Relaxed structures: CaMn2O8

In CaMn2O8, a fraction x of the Mn atoms was replaced by Re. Every composition used one cell of 22 atoms with 4 of these sites, and the atoms and the lattice relaxed.

CaMn2O8 (P-3m1), relaxed in rVV10:
{"group": "P-3m1", "cell": {"a": 6.074, "c": 4.999}, "sites": [["Ca", "1a", 0, 0, 0], ["Mn", "2d", "1/3", "2/3", 0.6432], ["O", "2d", "1/3", "2/3", 0.3236], ["O", "6i", 0.187, 0.374, 0.7475]]}

CaMn2O8 (started in P-3m1), relaxed in r2SCAN+rVV10:
{"group": "C2/m", "cell": {"a": 10.417, "b": 6.015, "c": 4.923, "beta": 90.01}, "sites": [["Ca", "2a", 0, 0, 0], ["Mn", "4i", 0.1667, 0.5, 0.3591], ["O", "4i", 0.1667, 0.5, 0.6782], ["O", "4i", 0.1879, 0, 0.7454], ["O", "8j", 0.0939, 0.2819, 0.2546]]}

Ca2Mn3ReO16 (Cm), relaxed in rVV10:
{"group": "Cm", "cell": {"a": 14.578, "b": 6.162, "c": 10.061, "beta": 133.3}, "sites": [["Ca", "2a", 0.0058, 0, 0.5009], ["Ca", "2a", 0.4948, 0.5, 0.9917], ["Mn", "2a", 0.1645, 0.5, 0.4847], ["Mn", "2a", 0.1688, 0.5, 0.9955], ["Mn", "2a", 0.3334, 0, 0.0106], ["O", "2a", 0.168, 0.5, 0.8357], ["O", "2a", 0.1682, 0.5, 0.3297], ["O", "2a", 0.1766, 0, 0.2976], ["O", "2a", 0.1882, 0, 0.8149], ["O", "2a", 0.3084, 0.5, 0.6829], ["O", "2a", 0.3142, 0.5, 0.1909], ["O", "2a", 0.331, 0, 0.6794], ["O", "2a", 0.3336, 0, 0.17], ["O", "4b", 0.0911, 0.2836, 0.4617], ["O", "4b", 0.0961, 0.2835, 0.9751], ["O", "4b", 0.4058, 0.2168, 0.0307], ["O", "4b", 0.4127, 0.234, 0.5354], ["Re", "2a", 0.3332, 0, 0.5098]]}

Ca2Mn3ReO16 (Cm), relaxed in r2SCAN+rVV10:
{"group": "Cm", "cell": {"a": 14.371, "b": 6.108, "c": 9.896, "beta": 133.07}, "sites": [["Ca", "2a", 0.0062, 0, 0.5012], ["Ca", "2a", 0.4945, 0.5, 0.9912], ["Mn", "2a", 0.1645, 0.5, 0.4832], ["Mn", "2a", 0.1689, 0.5, 0.9944], ["Mn", "2a", 0.3334, 0, 0.0124], ["O", "2a", 0.1681, 0.5, 0.3281], ["O", "2a", 0.1684, 0.5, 0.8349], ["O", "2a", 0.1772, 0, 0.2987], ["O", "2a", 0.1889, 0, 0.8178], ["O", "2a", 0.3077, 0.5, 0.6804], ["O", "2a", 0.3133, 0.5, 0.1892], ["O", "2a", 0.3303, 0, 0.6802], ["O", "2a", 0.3338, 0, 0.172], ["O", "4b", 0.0916, 0.2851, 0.461], ["O", "4b", 0.0963, 0.2852, 0.9741], ["O", "4b", 0.4054, 0.2152, 0.0317], ["O", "4b", 0.4124, 0.2329, 0.536], ["Re", "2a", 0.3331, 0, 0.5107]]}

CaMnReO8 (Cm), relaxed in r2SCAN+D3(BJ):
{"group": "Cm", "cell": {"a": 10.697, "b": 6.179, "c": 4.967, "beta": 90.01}, "sites": [["Ca", "2a", 0.5, 0.5, 0.0158], ["Mn", "2a", 0.1668, 0.5, 0.3492], ["O", "2a", 0.1661, 0.5, 0.6657], ["O", "2a", 0.1791, 0, 0.7568], ["O", "2a", 0.3088, 0.5, 0.2484], ["O", "2a", 0.3336, 0, 0.3061], ["O", "4b", 0.0963, 0.2875, 0.2459], ["O", "4b", 0.41, 0.2309, 0.7581], ["Re", "2a", 0.3332, 0, 0.6499]]}

CaMnReO8 (Cm), relaxed in rVV10:
{"group": "Cm", "cell": {"a": 10.791, "b": 6.23, "c": 4.977, "beta": 90.0}, "sites": [["Ca", "2a", 0, 0, 0.9841], ["Mn", "2a", 0.3333, 0, 0.6483], ["O", "2a", 0.1666, 0.5, 0.7007], ["O", "2a", 0.1904, 0, 0.7515], ["O", "2a", 0.3216, 0.5, 0.2442], ["O", "2a", 0.3335, 0, 0.327], ["O", "4b", 0.0893, 0.2677, 0.244], ["O", "4b", 0.4047, 0.2142, 0.752], ["Re", "2a", 0.1667, 0.5, 0.3525]]}

CaMnReO8 (Cm), relaxed in r2SCAN+rVV10:
{"group": "Cm", "cell": {"a": 10.694, "b": 6.173, "c": 4.889, "beta": 90.01}, "sites": [["Ca", "2a", 0, 0, 0.9834], ["Mn", "2a", 0.1666, 0.5, 0.6456], ["O", "2a", 0.1668, 0.5, 0.324], ["O", "2a", 0.1792, 0, 0.2462], ["O", "2a", 0.3084, 0.5, 0.7498], ["O", "2a", 0.3333, 0, 0.7045], ["O", "4b", 0.0957, 0.2873, 0.7494], ["O", "4b", 0.4105, 0.2313, 0.2464], ["Re", "2a", 0.3334, 0, 0.355]]}

Ca2MnRe3O16 (Cm), relaxed in rVV10:
{"group": "Cm", "cell": {"a": 14.814, "b": 6.308, "c": 10.062, "beta": 132.66}, "sites": [["Ca", "2a", 0.0047, 0, 0.0076], ["Ca", "2a", 0.4957, 0.5, 0.5002], ["Mn", "2a", 0.3336, 0, 0.5078], ["O", "2a", 0.1661, 0.5, 0.3224], ["O", "2a", 0.168, 0.5, 0.8196], ["O", "2a", 0.1798, 0, 0.7997], ["O", "2a", 0.1921, 0, 0.3155], ["O", "2a", 0.3173, 0.5, 0.197], ["O", "2a", 0.3224, 0.5, 0.7021], ["O", "2a", 0.3326, 0, 0.1777], ["O", "2a", 0.3337, 0, 0.6672], ["O", "4b", 0.0879, 0.2704, 0.964], ["O", "4b", 0.0917, 0.2706, 0.4746], ["O", "4b", 0.4043, 0.2119, 0.5271], ["O", "4b", 0.4101, 0.2293, 0.0301], ["Re", "2a", 0.1648, 0.5, 0.9885], ["Re", "2a", 0.1684, 0.5, 0.497], ["Re", "2a", 0.3332, 0, 0.0063]]}

Ca2MnRe3O16 (Cm), relaxed in r2SCAN+rVV10:
{"group": "Cm", "cell": {"a": 14.614, "b": 6.255, "c": 9.873, "beta": 132.36}, "sites": [["Ca", "2a", 0.0049, 0, 0.0081], ["Ca", "2a", 0.4955, 0.5, 0.5], ["Mn", "2a", 0.3337, 0, 0.5099], ["O", "2a", 0.1664, 0.5, 0.3204], ["O", "2a", 0.1677, 0.5, 0.8169], ["O", "2a", 0.1805, 0, 0.8009], ["O", "2a", 0.1931, 0, 0.3187], ["O", "2a", 0.3166, 0.5, 0.1945], ["O", "2a", 0.3217, 0.5, 0.7004], ["O", "2a", 0.3321, 0, 0.179], ["O", "2a", 0.3341, 0, 0.67], ["O", "4b", 0.0883, 0.2714, 0.9633], ["O", "4b", 0.0919, 0.2718, 0.4733], ["O", "4b", 0.4038, 0.2103, 0.5283], ["O", "4b", 0.4097, 0.2281, 0.0307], ["Re", "2a", 0.1647, 0.5, 0.9869], ["Re", "2a", 0.1684, 0.5, 0.4957], ["Re", "2a", 0.333, 0, 0.0073]]}

CaRe2O8 (C2/m), relaxed in r2SCAN+D3(BJ):
{"group": "C2/m", "cell": {"a": 10.96, "b": 6.328, "c": 5.001, "beta": 90.01}, "sites": [["Ca", "2a", 0, 0, 0], ["O", "4i", 0.1665, 0.5, 0.316], ["O", "4i", 0.1827, 0, 0.2376], ["O", "8j", 0.0915, 0.2742, 0.763], ["Re", "4i", 0.1667, 0.5, 0.6577]]}

CaRe2O8 (C2/m), relaxed in rVV10:
{"group": "C2/m", "cell": {"a": 11.055, "b": 6.384, "c": 4.99, "beta": 90.01}, "sites": [["Ca", "2a", 0, 0, 0], ["O", "4i", 0.1667, 0.5, 0.6928], ["O", "4i", 0.1819, 0, 0.7606], ["O", "8j", 0.0909, 0.2728, 0.2394], ["Re", "4i", 0.1667, 0.5, 0.3454]]}

CaRe2O8 (C2/m), relaxed in r2SCAN+rVV10:
{"group": "C2/m", "cell": {"a": 10.971, "b": 6.33, "c": 4.89, "beta": 90.04}, "sites": [["Ca", "2a", 0, 0, 0], ["O", "4i", 0.1666, 0.5, 0.3024], ["O", "4i", 0.1828, 0, 0.2415], ["O", "8j", 0.0913, 0.274, 0.7581], ["Re", "4i", 0.1666, 0.5, 0.652]]}
